Relaxed surfaces of AlRh2Ti2Re2Si2 (I4/mmm)

Miller indices refer to the conventional cell with roughly a = 3.1 Å, c = 26.3 Å. A slab's termination, or an adsorbate's site, needn't be the most stable one. Unless it was free, the lattice is the bulk crystal's, which may come from another functional.

A (001) slab (2 Al, 4 Re, 4 Rh, 4 Si and 4 Ti atoms), relaxed in r2SCAN:
18
Lattice="3.1329 0 0 0 6.2659 0 0 0 27.467" pbc="T T F"
Al 0 0.001 7.474
Rh 1.566 1.505 8.828
Rh 1.566 4.761 8.828
Ti 0 3.134 10.181
Ti 0 0 10.255
Re 1.566 1.574 11.873
Re 1.566 4.692 11.875
Si 0 0.001 13.04
Si 0 3.133 13.035
Si 1.566 1.566 14.427
Si 1.566 4.7 14.432
Re 0 3.14 15.592
Re 0 6.258 15.594
Ti 1.566 1.566 17.212
Ti 1.566 4.698 17.286
Rh 0 0.061 18.639
Rh 0 3.071 18.639
Al 1.566 1.566 19.993

A (001) slab with H2O added as an adsorbate (4 Al, 2 H, 1 O, 8 Re, 8 Rh, 8 Si and 8 Ti atoms), relaxed in r2SCAN with the first 18 atoms held:
39
Lattice="6.2659 0 0 0 6.2659 0 0 0 27.467" pbc="T T F"
Al 0 0.001 6.224
Al 3.133 0.001 6.224
Rh 1.566 1.505 7.578
Rh 4.699 1.505 7.578
Rh 1.566 4.761 7.578
Rh 4.699 4.761 7.578
Ti 0 3.134 8.931
Ti 3.133 3.134 8.931
Ti 0 0 9.005
Ti 3.133 0 9.005
Re 1.566 1.574 10.623
Re 4.699 1.574 10.623
Re 1.566 4.692 10.625
Re 4.699 4.692 10.625
Si 0 0.001 11.79
Si 3.133 0.001 11.79
Si 0 3.133 11.785
Si 3.133 3.133 11.785
Si 1.566 1.567 13.179
Si 4.699 1.566 13.177
Si 1.566 4.7 13.182
Si 4.699 4.7 13.182
Re 0.001 3.142 14.342
Re 3.132 3.142 14.342
Re 0.001 6.258 14.34
Re 3.132 6.258 14.34
Ti 1.566 1.566 15.972
Ti 4.699 1.57 15.963
Ti 1.566 4.704 16.048
Ti 4.699 4.687 16.037
Rh 3.164 0.068 17.373
Rh 6.234 0.068 17.373
Rh 0.005 3.061 17.403
Rh 3.128 3.061 17.403
Al 4.699 1.581 18.747
Al 1.566 1.594 18.78
H 0.791 6.187 20.305
H 2.342 6.187 20.305
O 1.566 0.499 20.454

A (001) slab with NH3 added as an adsorbate (4 Al, 3 H, 1 N, 8 Re, 8 Rh, 8 Si and 8 Ti atoms), relaxed in r2SCAN with the first 18 atoms held:
40
Lattice="6.2659 0 0 0 6.2659 0 0 0 27.467" pbc="T T F"
Al 0 0.001 6.224
Al 3.133 0.001 6.224
Rh 1.566 1.505 7.578
Rh 4.699 1.505 7.578
Rh 1.566 4.761 7.578
Rh 4.699 4.761 7.578
Ti 0 3.134 8.931
Ti 3.133 3.134 8.931
Ti 0 0 9.005
Ti 3.133 0 9.005
Re 1.566 1.574 10.623
Re 4.699 1.574 10.623
Re 1.566 4.692 10.625
Re 4.699 4.692 10.625
Si 0 0.001 11.79
Si 3.133 0.001 11.79
Si 0 3.133 11.785
Si 3.133 3.133 11.785
Si 1.566 1.567 13.177
Si 4.699 1.567 13.179
Si 1.566 4.699 13.182
Si 4.699 4.699 13.183
Re 3.134 3.141 14.342
Re 6.265 3.141 14.342
Re 0 6.258 14.34
Re 3.133 6.258 14.34
Ti 1.566 1.57 15.962
Ti 4.699 1.566 15.973
Ti 1.566 4.69 16.04
Ti 4.699 4.703 16.046
Rh 0.021 0.07 17.373
Rh 3.112 0.07 17.373
Rh 3.14 3.064 17.399
Rh 6.259 3.064 17.399
Al 1.566 1.587 18.739
Al 4.699 1.578 18.784
N 4.699 0.817 20.692
H 3.875 0.223 20.754
H 5.524 0.223 20.754
H 4.699 1.475 21.466
